Relaxed structures from a DFT study of gaseous Mg(OH)(OiPr); name: hydroxo(isopropoxo)magnesium

They can include metastable forms and fragments. An ion may have rearranged or come apart. Learned potentials proposed many of the starting structures.

The neutral form of Mg(OH)(OiPr) (3 C, 8 H, 1 Mg and 2 O atoms, singlet), relaxed in ωB97X-D3(BJ):
14
pbc="F F F"
Mg 1.245 0.676 -2
O 1.794 1.206 -3.586
H 2.113 1.494 -4.433
C -0.802 -1.483 0.504
C 0.129 -0.301 0.778
C -0.611 0.845 1.47
O 0.716 0.143 -0.405
H -0.251 -2.298 0.009
H -1.626 -1.169 -0.159
H -1.239 -1.878 1.436
H 0.929 -0.651 1.464
H -1.041 0.524 2.433
H 0.077 1.684 1.661
H -1.431 1.208 0.828

The cation of Mg(OH)(OiPr) (3 C, 8 H, 1 Mg and 2 O atoms, charge +1, doublet), relaxed in ωB97X-D3(BJ):
14
pbc="F F F"
Mg -0.555 2.187 -0.978
O -1.609 3.391 -1.618
H -2.147 4.092 -1.971
C -0.309 -0.645 1.512
C 0.725 -0.351 0.447
C 0.812 -1.537 -0.664
O 0.516 0.751 -0.288
H -0.325 0.169 2.254
H -1.314 -0.751 1.073
H -0.062 -1.578 2.039
H 1.78 -0.35 0.804
H -0.178 -1.645 -1.126
H 1.586 -1.302 -1.404
H 1.079 -2.429 -0.079

The anion of Mg(OH)(OiPr) (3 C, 8 H, 1 Mg and 2 O atoms, charge -1, doublet), relaxed in ωB97X-D3(BJ):
14
pbc="F F F"
Mg 1.916 -0.162 -1.475
O 0.761 0.905 -2.513
H 1.03 1.215 -3.381
C -1.035 -1.073 0.065
C 0.152 -0.516 0.868
C -0.057 0.981 1.15
O 1.356 -0.747 0.222
H -0.886 -2.149 -0.121
H -1.095 -0.558 -0.91
H -1.996 -0.938 0.596
H 0.153 -1.038 1.857
H -0.987 1.172 1.717
H 0.794 1.373 1.732
H -0.106 1.533 0.195
